Relaxed surfaces of Zr3Co (Cmcm)

Miller indices refer to the conventional cell with roughly a = 3.3 Å, b = 10.8 Å, c = 8.9 Å. A slab's termination, or an adsorbate's site, needn't be the most stable one. Unless it was free, the lattice is the bulk crystal's, which may come from another functional.

A (001) slab (8 Co and 24 Zr atoms), relaxed in r2SCAN:
32
Lattice="3.2009 0 0 0 10.8196 0 0 0 32.3943" pbc="T T F"
Zr 0 1.608 7.852
Zr 1.6 7.018 7.852
Zr 0 4.672 9.278
Zr 1.6 10.082 9.278
Co 1.6 2.526 9.377
Co 0 7.936 9.377
Zr 0 1.428 11.117
Zr 1.6 6.837 11.117
Zr 1.6 3.973 12.102
Zr 0 9.383 12.102
Zr 1.6 0.907 13.908
Co 0 2.977 13.878
Zr 0 6.317 13.908
Co 1.6 8.387 13.878
Zr 1.6 3.962 15.673
Zr 0 9.372 15.673
Zr 0 1.448 16.721
Zr 1.6 6.858 16.721
Co 1.6 2.433 18.516
Zr 0 4.502 18.487
Co 0 7.843 18.516
Zr 1.6 9.912 18.487
Zr 0 1.436 20.292
Zr 1.6 6.846 20.292
Zr 1.6 3.982 21.277
Zr 0 9.392 21.277
Co 0 2.883 23.018
Co 1.6 8.293 23.018
Zr 1.6 0.737 23.117
Zr 0 6.147 23.117
Zr 1.6 3.802 24.542
Zr 0 9.212 24.542
